Relaxed structures from a DFT study of a Ge dangling bond (backed by three Si) near the interface of SiO2 on relaxed Si0.75Ge0.25(001)

They can include metastable forms and reference structures, such as a clean host or a free molecule. Learned potentials proposed many of the starting structures, and made any amorphous part.

A reaction's end (Ge24H5O72Si112, charge +1), relaxed in r2SCAN:
213
Lattice="10.9898 0 0 0 10.9898 0 0.0872 0.6446 30.3031" pbc="T T T"
H 2.761 8.332 0.007
O 10.655 5.234 0.109
O 10.94 0.382 0.309
Ge 6.308 1.423 0.28
O 5.375 9.197 0.43
O 3.44 10.878 0.382
Ge 1.758 7.303 0.511
Si 4.699 4.739 0.694
Si 6.581 6.286 0.7
Si 0.979 1.555 0.826
Si 9.974 10.149 0.801
Si 9.508 4.38 0.873
H 7.661 0.728 0.967
Si 5.794 8.249 1.711
Si 2.727 0.393 1.814
Si 2.892 5.713 1.881
Si 0.182 8.464 1.934
Si 5.575 2.968 1.983
Si 10.85 2.999 2.172
Si 8.224 5.692 2.24
Si 8.43 0.083 2.265
Si 4.229 7.122 3.224
Si 4.152 1.606 3.267
Si 1.465 4.358 3.267
Si 9.71 7.159 3.32
Si 6.915 9.662 3.308
Si 1.561 9.827 3.256
Si 6.975 4.188 3.476
Si 9.608 1.626 3.553
Ge 5.512 0.147 4.631
Ge 0.106 0.133 4.705
Si 2.813 2.98 4.658
Ge 0.073 5.713 4.678
Ge 5.52 5.664 4.68
Si 2.887 8.465 4.655
Si 8.365 8.461 4.734
Si 8.288 2.941 4.922
Ge 1.467 1.605 6.09
Si 4.144 4.31 6.098
Si 9.707 4.346 6.146
Ge 1.478 7.111 6.074
Ge 6.959 7.055 6.085
Si 4.177 9.798 6.093
Si 9.691 9.8 6.135
Ge 6.886 1.507 6.155
Si 2.83 0.183 7.466
Si 8.326 0.165 7.501
Si 5.509 2.943 7.479
Si 0.069 2.959 7.482
Si 2.809 5.688 7.466
Si 8.325 5.688 7.495
Si 0.069 8.444 7.489
Si 5.557 8.45 7.451
Si 4.157 1.578 8.838
Si 9.679 1.581 8.824
Si 1.451 4.308 8.824
Si 6.942 4.286 8.815
Si 4.176 7.079 8.8
Si 9.666 7.08 8.839
Si 1.461 9.803 8.832
Si 6.941 9.787 8.822
Si 8.326 2.943 10.186
Si 2.817 2.961 10.193
Ge 0.031 5.65 10.196
Ge 5.532 5.671 10.176
Si 2.832 8.437 10.193
Si 8.295 8.449 10.188
Ge 0.063 11.177 10.212
Ge 5.555 11.175 10.201
Ge 1.465 1.612 11.627
Ge 6.964 1.596 11.619
Si 4.16 4.303 11.584
Si 9.652 4.276 11.607
Ge 1.449 7.037 11.587
Ge 6.924 7.074 11.593
Si 4.182 9.79 11.586
Si 9.641 9.79 11.564
Si 8.289 5.658 12.943
Si 10.982 8.399 12.893
Si 0.051 2.974 13.014
Si 5.56 3.012 12.961
Si 2.793 5.614 12.987
Si 5.513 8.428 12.982
Si 2.867 11.181 12.953
Si 8.34 11.161 12.975
Si 1.385 9.785 14.142
Si 4.263 1.6 14.297
Si 9.665 1.599 14.336
Si 9.664 6.985 14.287
Si 4.088 7.051 14.31
Si 6.978 9.746 14.29
Si 1.447 4.277 14.435
Si 6.884 4.409 14.36
Si 8.291 3.022 15.633
Si 2.65 8.42 15.565
Si 8.343 8.375 15.647
Ge 0.079 11.138 15.634
Si 2.829 2.826 15.741
Ge 5.684 11.175 15.657
Ge 0.067 5.726 15.816
Ge 5.468 5.81 15.786
Ge 3.755 10.147 16.701
Si 2.013 0.818 16.837
Si 10.12 9.34 16.851
Si 7.111 1.583 17.005
Si 0.884 7.704 16.973
Si 4.197 4.238 17.074
Si 6.885 7.249 17.134
Ge 9.748 4.139 17.182
H 10.755 3.072 17.63
O 8.351 0.963 17.915
O 7.519 6.117 18.108
O 3.256 5.073 18.176
O 6.299 8.393 18.168
H 3.943 9.747 18.152
Si 5.462 2.627 18.265
O 9.723 9.763 18.401
O 1.841 0.665 18.499
O 1.11 7.599 18.623
O 4.336 1.502 18.68
Si 8.723 5.422 18.927
Si 8.821 10.928 19.072
O 0.846 5.11 19.302
Si 2.891 1.507 19.408
O 2.216 2.954 19.363
Si 2.339 4.53 19.401
O 9.742 6.595 19.427
Si 6.437 9.055 19.643
O 6.085 3.145 19.667
Si 0.352 6.61 19.659
O 7.458 10.298 19.675
O 9.69 0.694 20.224
O 4.985 9.582 20.166
O 8.065 4.747 20.254
Si 6.606 4.226 20.729
O 6.965 7.975 20.746
O 2.948 4.905 20.84
O 5.516 5.416 20.811
O 3.129 1.067 20.932
O 3.753 7.378 20.854
O 0.73 6.912 21.194
Si 4.087 5.889 21.382
Si 4.164 8.853 21.368
Si 10.245 11.298 21.699
O 2.845 9.652 21.826
O 0.84 0.5 21.942
O 9.957 9.723 21.892
O 6.739 3.472 22.141
Si 2.419 11.198 22.094
Si 6.711 8.016 22.351
O 5.233 8.66 22.597
Si 0.403 6.624 22.745
O 9.434 1.13 22.826
O 6.847 6.523 22.936
O 4.031 5.848 22.993
O 10.889 5.126 23.116
O 10.091 7.476 23.138
O 7.802 8.914 23.114
Si 9.41 8.915 23.167
O 2.96 0.593 23.567
Si 6.316 3.102 23.647
O 1.721 6.953 23.636
O 4.957 2.248 23.727
Si 9.021 1.829 24.22
Si 3.084 6.302 24.223
O 7.457 2.163 24.261
O 9.888 3.157 24.403
Si 10.016 4.748 24.431
Si 7.025 5.862 24.4
O 6.171 4.487 24.483
Si 3.914 1.383 24.6
O 8.578 5.473 24.564
O 9.823 9.524 24.574
O 2.796 4.998 25.119
O 3.865 7.38 25.142
O 9.276 0.898 25.509
O 3.008 2.409 25.453
O 6.474 6.932 25.5
O 4.65 11.401 25.686
O 10.836 5.164 25.761
Si 9.989 10.489 25.814
O 0.588 10.696 26.017
Si 3.159 3.841 26.165
Si 5.101 7.495 26.184
O 5.189 9.035 26.68
O 4.61 4.02 26.863
Si 4.441 10.438 26.976
O 9.351 9.825 27.154
O 2.856 10.24 27.225
Si 10.589 5.133 27.343
O 2.163 3.897 27.415
Si 1.393 10.866 27.4
O 4.836 6.578 27.498
O 9.1 5.667 27.706
O 1.365 1.426 27.804
O 10.723 3.624 27.971
Si 5.143 5.06 27.973
O 0.677 6.167 28.001
O 6.722 4.727 28.088
Si 1.189 2.952 28.256
O 4.983 11.065 28.399
O 0.601 10.017 28.535
Si 10.035 9.529 28.58
Si 7.96 5.449 28.817
O 10.083 7.984 29.005
H 7.148 2.577 29.368
O 4.478 4.875 29.448
Si 0.319 6.97 29.362
O 7.388 6.828 29.496
O 1.58 3.028 29.82
O 9.249 10.324 29.759
O 8.553 4.489 30.011
Si 4.974 11.2 30.018

A reaction's end (Ge24H5O72Si112, charge +1), relaxed in r2SCAN:
213
Lattice="10.9898 0 0 0 10.9898 0 0.0872 0.6446 30.3031" pbc="T T T"
O 10.523 5.242 0.104
O 10.898 0.383 0.299
O 5.318 9.147 0.407
O 3.496 10.95 0.352
Ge 1.665 7.304 0.507
Si 4.629 4.754 0.675
Si 6.553 6.251 0.71
Ge 6.479 1.198 0.807
Si 0.95 1.542 0.824
Si 9.861 10.188 0.754
Si 9.453 4.323 0.902
Si 5.768 8.23 1.705
Si 2.724 0.386 1.783
Si 2.834 5.727 1.88
Si 0.095 8.501 1.915
Si 5.562 3.031 1.988
Si 8.238 0.224 2.08
Si 10.829 2.975 2.19
Si 8.184 5.663 2.263
Si 4.203 7.11 3.22
Si 1.536 9.817 3.228
Si 4.156 1.564 3.251
Si 1.446 4.342 3.265
Si 9.685 7.144 3.31
Si 6.921 9.659 3.271
Si 9.552 1.569 3.509
Si 6.934 4.192 3.524
Ge 5.513 0.108 4.623
Si 2.815 2.978 4.647
Si 2.86 8.459 4.639
Ge 0.082 0.136 4.673
Ge 0.054 5.7 4.671
Ge 5.488 5.679 4.706
Si 8.347 8.457 4.716
Si 8.28 2.908 4.907
Ge 1.455 1.583 6.066
Si 4.128 4.3 6.105
Si 9.687 4.33 6.133
Ge 1.46 7.101 6.064
Ge 6.944 7.068 6.087
Si 4.155 9.785 6.086
Si 9.685 9.792 6.116
Ge 6.872 1.492 6.151
Si 2.817 0.177 7.457
Si 5.499 2.93 7.477
Si 0.064 2.953 7.466
Si 2.788 5.682 7.465
Si 8.312 5.682 7.484
Si 0.055 8.438 7.479
Si 5.538 8.449 7.453
Si 8.317 11.138 7.49
Si 4.145 1.568 8.835
Si 9.672 1.57 8.81
Si 1.437 4.298 8.821
Si 6.932 4.281 8.808
Si 4.163 7.07 8.798
Si 9.656 7.072 8.83
Si 1.449 9.795 8.822
Si 6.93 9.782 8.82
Si 8.324 2.939 10.175
Si 2.809 2.955 10.188
Ge 11.01 5.646 10.193
Ge 5.524 5.664 10.172
Si 2.822 8.433 10.188
Si 8.286 8.441 10.182
Ge 0.055 11.17 10.205
Ge 5.547 11.171 10.199
Ge 1.456 1.606 11.621
Ge 6.958 1.594 11.614
Si 4.152 4.297 11.582
Si 9.646 4.27 11.604
Ge 1.443 7.033 11.585
Ge 6.916 7.068 11.589
Si 4.175 9.784 11.583
Si 9.633 9.784 11.559
Si 8.283 5.654 12.939
Si 10.976 8.397 12.89
Si 2.862 11.179 12.948
Si 0.048 2.971 13.011
Si 5.557 3.012 12.96
Si 2.79 5.613 12.986
Si 5.508 8.423 12.979
Si 8.336 11.159 12.971
Si 1.381 9.784 14.138
Si 4.258 1.599 14.295
Si 9.661 1.598 14.334
Si 4.088 7.048 14.313
Si 9.658 6.982 14.283
Si 6.972 9.745 14.286
Si 1.446 4.275 14.434
Si 6.88 4.41 14.361
Si 8.291 3.025 15.633
Si 2.649 8.422 15.562
Si 8.339 8.374 15.643
Ge 0.08 11.14 15.632
Si 2.832 2.83 15.745
Ge 5.679 11.175 15.655
Ge 0.065 5.725 15.812
Ge 5.471 5.813 15.796
Ge 3.752 10.148 16.704
Si 2.013 0.823 16.838
Si 10.119 9.338 16.842
Si 7.109 1.584 17
Si 0.882 7.703 16.965
Si 4.205 4.238 17.086
Si 6.893 7.252 17.146
Ge 9.751 4.141 17.185
H 10.76 3.075 17.629
O 8.358 0.956 17.891
O 7.532 6.121 18.119
O 3.272 5.076 18.193
O 6.316 8.398 18.184
H 3.945 9.746 18.154
Si 5.469 2.623 18.278
O 9.719 9.754 18.392
O 1.837 0.678 18.5
O 1.111 7.603 18.614
O 4.338 1.501 18.687
Si 8.735 5.422 18.938
Si 8.832 10.933 19.057
O 0.863 5.12 19.319
Si 2.891 1.511 19.413
O 2.228 2.963 19.38
Si 2.355 4.538 19.421
O 9.754 6.591 19.446
O 6.097 3.13 19.683
Si 0.366 6.621 19.665
Si 6.454 9.068 19.656
O 7.468 10.319 19.676
O 9.719 0.711 20.188
O 4.999 9.588 20.177
O 8.077 4.735 20.26
Si 6.625 4.207 20.747
O 5.535 5.396 20.837
O 6.991 8.001 20.768
O 3.122 1.065 20.936
O 2.964 4.915 20.86
O 3.795 7.378 20.885
O 0.763 6.946 21.191
Si 4.113 5.885 21.411
Si 4.187 8.861 21.387
Si 10.249 11.291 21.666
O 2.86 9.65 21.837
O 9.93 9.715 21.817
O 0.84 0.474 21.956
Si 2.425 11.193 22.103
O 6.771 3.453 22.159
Si 6.733 8.036 22.373
O 5.26 8.693 22.617
Si 0.454 6.672 22.749
O 9.416 1.108 22.787
O 6.842 6.536 22.943
O 4.054 5.843 23.023
O 10.962 5.175 23.137
O 10.134 7.51 23.141
Si 9.441 8.942 23.139
O 7.832 8.913 23.154
O 2.977 0.598 23.569
O 1.772 7.023 23.631
Si 6.35 3.088 23.67
O 4.976 2.259 23.753
Si 9.047 1.833 24.18
Si 3.107 6.332 24.242
O 7.474 2.12 24.282
O 9.87 3.194 24.265
Si 10.038 4.77 24.408
Si 7.056 5.876 24.403
O 6.237 4.48 24.502
O 8.62 5.532 24.541
O 9.926 9.622 24.489
Si 3.915 1.399 24.61
O 2.752 5.04 25.133
O 3.906 7.389 25.171
O 2.989 2.438 25.425
O 9.418 0.963 25.485
O 6.512 6.941 25.511
O 4.634 11.426 25.719
O 10.815 5.092 25.786
Si 10.094 10.53 25.77
O 0.696 10.678 26.02
Si 3.122 3.863 26.155
Si 5.148 7.512 26.206
O 5.245 9.057 26.697
O 4.573 4.058 26.843
Si 4.498 10.46 27.017
O 9.41 9.847 27.078
O 2.929 10.222 27.331
O 2.134 3.884 27.411
Si 10.548 5.048 27.363
Si 1.452 10.837 27.433
O 4.897 6.594 27.522
O 9.045 5.54 27.734
O 1.419 1.395 27.838
O 10.704 3.537 27.979
Si 5.109 5.056 27.988
O 0.622 6.091 28.028
O 6.656 4.623 28.169
H 7.763 1.529 28.273
Si 1.192 2.919 28.267
O 5.092 11.121 28.413
H 8.216 2.052 28.547
Si 10.042 9.522 28.523
O 0.616 9.987 28.533
Si 7.917 5.335 28.862
O 10.045 7.968 28.915
O 4.378 4.91 29.436
Si 0.242 6.941 29.353
O 7.385 6.74 29.522
O 9.229 10.313 29.68
O 1.565 3.03 29.833
Si 5.036 11.211 30.035
O 8.493 4.367 30.063
H 2.766 8.959 30.284

A reaction's end (Ge24H5O72Si112, charge +1), relaxed in r2SCAN:
213
Lattice="10.9898 0 0 0 10.9898 0 0.0872 0.6446 30.3031" pbc="T T T"
H 2.725 8.355 -0.002
O 10.629 5.239 0.109
O 10.942 0.385 0.307
Ge 6.869 0.916 0.285
O 3.603 0.072 0.368
O 5.235 9.096 0.417
Ge 1.714 7.336 0.509
Si 4.661 4.807 0.695
Si 6.587 6.288 0.713
Si 0.979 1.56 0.817
H 6.153 2.328 0.85
Si 9.916 10.192 0.795
Si 9.509 4.366 0.892
Si 5.768 8.238 1.724
Si 2.772 0.438 1.778
Si 2.851 5.753 1.893
Si 0.146 8.508 1.924
Si 8.275 0.197 2.097
Si 5.489 3.132 2.136
Si 10.851 2.988 2.183
Si 8.235 5.703 2.248
Si 4.216 7.128 3.239
Si 1.575 9.851 3.223
Si 4.159 1.593 3.296
Si 1.457 4.36 3.27
Si 9.715 7.178 3.324
Si 6.941 9.677 3.27
Si 9.565 1.595 3.501
Si 7.001 4.241 3.538
Ge 5.536 0.125 4.63
Si 2.874 8.485 4.649
Ge 0.094 0.156 4.667
Si 2.815 2.999 4.667
Ge 0.069 5.719 4.679
Ge 5.498 5.696 4.715
Si 8.354 8.474 4.722
Si 8.307 2.923 4.921
Ge 1.458 1.598 6.077
Si 4.144 4.313 6.116
Si 9.711 4.344 6.145
Ge 1.477 7.119 6.071
Ge 6.971 7.077 6.095
Si 4.175 9.802 6.092
Si 9.7 9.808 6.116
Ge 6.889 1.507 6.156
Si 2.827 0.189 7.461
Si 8.335 0.165 7.495
Si 5.513 2.941 7.484
Si 0.076 2.962 7.48
Si 2.805 5.698 7.471
Si 8.326 5.687 7.494
Si 0.066 8.451 7.482
Si 5.554 8.458 7.456
Si 4.155 1.578 8.838
Si 9.683 1.583 8.822
Si 1.452 4.311 8.826
Si 6.945 4.288 8.816
Si 4.177 7.084 8.804
Si 9.668 7.083 8.835
Si 1.46 9.805 8.827
Si 6.946 9.793 8.821
Si 8.33 2.945 10.186
Si 2.819 2.963 10.193
Ge 0.031 5.654 10.196
Ge 5.534 5.672 10.176
Si 2.832 8.441 10.193
Si 8.296 8.449 10.186
Ge 0.065 11.178 10.21
Ge 5.557 11.178 10.2
Ge 1.467 1.613 11.626
Ge 6.967 1.599 11.619
Si 4.163 4.304 11.585
Si 9.655 4.278 11.607
Ge 1.451 7.039 11.588
Ge 6.926 7.075 11.592
Si 4.185 9.791 11.585
Si 9.644 9.79 11.563
Si 8.291 5.659 12.944
Si 10.983 8.4 12.893
Si 0.054 2.976 13.014
Si 5.563 3.014 12.962
Si 2.796 5.616 12.987
Si 5.514 8.428 12.981
Si 2.87 11.183 12.952
Si 8.342 11.161 12.974
Si 1.388 9.786 14.141
Si 4.266 1.601 14.297
Si 9.667 1.6 14.335
Si 9.666 6.986 14.288
Si 4.091 7.051 14.312
Si 6.98 9.746 14.29
Si 1.45 4.278 14.435
Si 6.887 4.411 14.362
Si 8.295 3.023 15.634
Si 2.652 8.421 15.565
Si 8.344 8.375 15.648
Ge 0.082 11.139 15.632
Si 2.833 2.827 15.742
Ge 5.684 11.173 15.657
Ge 0.069 5.726 15.817
Ge 5.472 5.811 15.79
Ge 3.755 10.147 16.704
Si 2.014 0.82 16.836
Si 10.122 9.341 16.848
Si 7.112 1.583 17.003
Si 0.886 7.704 16.972
Si 4.201 4.237 17.076
Si 6.89 7.248 17.14
Ge 9.753 4.138 17.185
H 10.758 3.071 17.636
O 8.354 0.961 17.908
O 7.526 6.114 18.112
O 3.259 5.072 18.177
O 6.307 8.391 18.178
H 3.941 9.746 18.155
Si 5.464 2.623 18.268
O 9.726 9.762 18.398
O 1.838 0.668 18.498
O 1.112 7.601 18.622
O 4.336 1.5 18.685
Si 8.73 5.42 18.932
Si 8.827 10.93 19.067
O 0.851 5.113 19.306
Si 2.888 1.506 19.409
O 2.217 2.955 19.366
Si 2.344 4.53 19.403
O 9.747 6.593 19.435
O 6.093 3.135 19.671
Si 0.358 6.613 19.662
Si 6.447 9.057 19.651
O 7.465 10.303 19.676
O 9.699 0.699 20.214
O 4.994 9.584 20.173
O 8.072 4.738 20.256
Si 6.614 4.216 20.731
O 2.956 4.905 20.841
O 5.525 5.409 20.808
O 6.978 7.983 20.76
O 3.119 1.064 20.933
O 3.77 7.376 20.858
O 0.741 6.918 21.196
Si 4.099 5.885 21.382
Si 4.173 8.852 21.373
Si 10.241 11.287 21.69
O 2.849 9.645 21.826
O 0.835 0.476 21.95
O 9.934 9.712 21.862
O 6.745 3.466 22.145
Si 2.417 11.189 22.096
Si 6.716 8.016 22.364
O 5.239 8.666 22.605
Si 0.418 6.626 22.747
O 9.427 1.116 22.817
O 6.837 6.519 22.94
O 4.045 5.841 22.993
O 10.903 5.129 23.116
O 10.109 7.48 23.145
O 7.811 8.9 23.142
Si 9.42 8.915 23.158
O 2.96 0.585 23.567
O 1.737 6.947 23.639
O 4.963 2.234 23.729
Si 6.321 3.09 23.65
Si 9.03 1.824 24.211
Si 3.096 6.284 24.225
O 7.466 2.154 24.266
O 9.898 3.154 24.374
Si 10.02 4.744 24.422
Si 7.025 5.85 24.399
O 6.172 4.474 24.488
O 8.579 5.464 24.547
O 9.868 9.557 24.539
Si 3.921 1.365 24.601
O 2.803 4.972 25.107
O 3.876 7.35 25.159
O 9.308 0.908 25.506
O 3.019 2.386 25.465
O 6.485 6.912 25.512
O 4.66 11.375 25.677
O 10.818 5.157 25.765
Si 10.024 10.498 25.798
O 0.623 10.698 26.015
Si 3.155 3.825 26.167
Si 5.112 7.47 26.198
O 5.198 9.012 26.685
O 4.595 4.005 26.887
Si 4.465 10.424 26.978
O 9.375 9.819 27.125
Si 10.565 5.115 27.347
O 2.882 10.244 27.258
O 2.139 3.895 27.399
Si 1.413 10.862 27.408
O 4.857 6.556 27.517
O 9.069 5.628 27.721
O 1.372 1.419 27.82
O 10.705 3.603 27.965
Si 5.131 5.035 28.004
O 0.647 6.154 28.005
O 6.698 4.666 28.152
Si 1.178 2.948 28.253
O 5.046 11.05 28.385
O 0.609 10.005 28.529
Si 10.039 9.531 28.562
Si 7.943 5.409 28.846
O 10.063 7.987 28.993
H 7.678 2.172 29.397
Si 0.294 6.97 29.36
O 4.446 4.882 29.477
O 7.382 6.803 29.506
O 9.242 10.344 29.72
O 1.563 3.051 29.816
O 8.537 4.463 30.049
Si 5.067 11.165 30.004

A reaction's end (Ge24H5O72Si112, charge +1), relaxed in HSE06:
213
Lattice="10.9898 0 0 0 10.9898 0 0.0872 0.6446 30.3031" pbc="T T T"
H 2.752 8.325 0.021
O 10.623 5.266 0.136
O 10.929 0.364 0.345
Ge 6.319 1.406 0.302
O 5.373 9.18 0.438
O 3.457 10.873 0.403
Ge 1.747 7.296 0.524
Si 4.696 4.744 0.719
Si 6.583 6.278 0.736
Si 0.976 1.538 0.823
Si 9.971 10.129 0.831
Si 9.5 4.382 0.897
H 7.693 0.718 0.971
Si 5.786 8.243 1.726
Si 2.725 0.389 1.82
Si 2.885 5.713 1.899
Si 5.572 2.962 1.995
Si 0.181 8.451 1.958
Si 10.86 2.998 2.168
Si 8.423 0.078 2.281
Si 8.221 5.683 2.271
Si 4.22 7.124 3.236
Si 4.143 1.607 3.275
Si 1.463 4.352 3.278
Si 9.704 7.156 3.34
Si 6.905 9.656 3.319
Si 1.56 9.825 3.267
Si 6.965 4.18 3.492
Si 9.611 1.631 3.553
Ge 5.503 0.144 4.635
Ge 0.101 0.134 4.707
Si 2.81 2.98 4.667
Ge 0.068 5.706 4.688
Ge 5.511 5.663 4.685
Si 2.883 8.467 4.665
Si 8.359 8.462 4.745
Si 8.287 2.936 4.927
Ge 1.463 1.601 6.096
Si 4.14 4.308 6.105
Ge 1.474 7.108 6.08
Ge 6.954 7.052 6.091
Si 4.172 9.796 6.102
Si 9.69 9.8 6.139
Ge 6.884 1.501 6.159
Si 9.702 4.341 6.153
Si 2.827 0.181 7.471
Si 8.324 0.161 7.504
Si 5.507 2.942 7.479
Si 0.065 2.957 7.485
Si 2.806 5.685 7.471
Si 8.323 5.684 7.498
Si 0.065 8.444 7.491
Si 5.553 8.448 7.454
Si 4.154 1.578 8.837
Si 9.676 1.58 8.823
Si 1.448 4.304 8.824
Si 6.94 4.283 8.813
Si 4.171 7.08 8.8
Si 9.662 7.08 8.837
Si 1.459 9.8 8.831
Si 6.939 9.783 8.821
Si 8.324 2.943 10.182
Si 2.816 2.96 10.189
Ge 5.53 5.67 10.171
Ge 11.018 5.65 10.192
Si 2.83 8.437 10.19
Si 8.292 8.446 10.185
Ge 0.062 11.177 10.209
Ge 5.553 11.174 10.196
Ge 1.465 1.611 11.625
Ge 6.962 1.596 11.614
Si 4.158 4.303 11.578
Si 9.649 4.276 11.601
Ge 1.448 7.037 11.583
Ge 6.92 7.073 11.591
Si 4.179 9.79 11.581
Si 9.639 9.789 11.557
Si 8.288 5.655 12.937
Si 10.979 8.401 12.885
Si 2.869 11.18 12.949
Si 0.049 2.978 13.005
Si 5.558 3.014 12.951
Si 2.794 5.615 12.979
Si 5.507 8.43 12.976
Si 8.341 11.16 12.964
Si 1.384 9.784 14.132
Si 4.263 1.603 14.287
Si 9.662 1.601 14.32
Si 9.661 6.989 14.274
Si 4.083 7.055 14.303
Si 6.978 9.749 14.276
Si 1.445 4.282 14.421
Si 6.883 4.405 14.35
Si 8.293 3.019 15.621
Si 2.642 8.422 15.557
Si 8.342 8.379 15.629
Ge 0.081 11.145 15.613
Ge 5.688 11.181 15.642
Si 2.829 2.832 15.722
Ge 0.063 5.731 15.799
Ge 5.468 5.81 15.772
Ge 3.754 10.155 16.681
Si 2.017 0.829 16.813
Si 10.118 9.35 16.83
Si 7.111 1.589 16.999
Si 0.872 7.707 16.962
Si 4.193 4.239 17.058
Si 6.892 7.245 17.115
Ge 9.759 4.133 17.164
H 10.768 3.066 17.608
O 8.335 0.974 17.928
O 7.543 6.112 18.072
H 3.943 9.758 18.135
Si 5.453 2.631 18.246
O 3.26 5.068 18.166
O 6.303 8.379 18.154
O 9.72 9.779 18.374
O 1.837 0.685 18.472
O 4.327 1.503 18.638
O 1.086 7.595 18.61
Si 8.725 5.407 18.91
Si 8.818 10.927 19.067
O 0.857 5.112 19.297
Si 2.893 1.512 19.384
O 2.227 2.96 19.363
Si 2.349 4.534 19.396
O 9.739 6.569 19.433
Si 6.439 9.039 19.627
O 6.048 3.145 19.659
Si 0.348 6.604 19.655
O 7.465 10.276 19.662
O 4.987 9.567 20.142
O 9.686 0.679 20.227
O 8.048 4.721 20.217
Si 6.6 4.204 20.721
O 6.956 7.962 20.733
O 2.955 4.915 20.832
O 5.52 5.397 20.845
O 3.149 1.065 20.901
O 3.769 7.376 20.871
O 0.72 6.915 21.189
Si 4.091 5.885 21.396
Si 4.176 8.858 21.36
Si 10.269 11.315 21.697
O 2.865 9.665 21.818
O 0.866 0.519 21.91
O 9.994 9.748 21.931
O 6.765 3.439 22.122
Si 2.441 11.212 22.074
Si 6.714 8.023 22.336
O 5.247 8.683 22.584
Si 0.41 6.646 22.745
O 9.482 1.165 22.824
O 6.84 6.542 22.942
O 4.017 5.841 23.005
O 10.896 5.155 23.129
O 7.81 8.926 23.074
O 10.111 7.504 23.153
Si 9.411 8.931 23.179
O 2.974 0.615 23.547
Si 6.352 3.082 23.632
O 1.729 6.977 23.63
O 5.008 2.211 23.719
Si 9.066 1.85 24.22
Si 3.078 6.316 24.231
O 7.5 2.162 24.259
O 9.908 3.189 24.404
Si 10.018 4.778 24.439
Si 7.022 5.862 24.393
O 6.193 4.472 24.454
Si 3.933 1.389 24.588
O 8.577 5.493 24.557
O 9.747 9.521 24.611
O 2.776 5.03 25.143
O 3.869 7.388 25.147
O 3.047 2.448 25.415
O 9.347 0.93 25.51
O 6.463 6.915 25.503
O 4.626 11.405 25.699
O 10.814 5.193 25.779
Si 9.986 10.492 25.828
O 0.596 10.617 26.014
Si 3.159 3.861 26.164
Si 5.103 7.502 26.187
O 5.197 9.044 26.67
O 4.598 4.062 26.879
Si 4.44 10.437 26.986
O 9.336 9.877 27.183
O 2.861 10.226 27.251
O 2.155 3.869 27.404
Si 10.574 5.124 27.359
Si 1.39 10.838 27.395
O 4.846 6.605 27.515
O 1.338 1.409 27.748
O 9.087 5.65 27.738
O 10.712 3.606 27.955
Si 5.133 5.088 27.997
O 0.667 6.138 28.032
O 6.704 4.731 28.131
Si 1.172 2.924 28.231
O 4.987 11.055 28.41
O 0.597 10.024 28.55
Si 10.032 9.54 28.593
Si 7.95 5.443 28.851
O 10.085 7.987 28.974
H 7.177 2.555 29.397
Si 0.303 6.971 29.37
O 4.463 4.912 29.468
O 7.389 6.821 29.535
O 1.561 2.978 29.795
O 9.25 10.303 29.791
O 8.545 4.484 30.041
Si 4.98 11.184 30.029
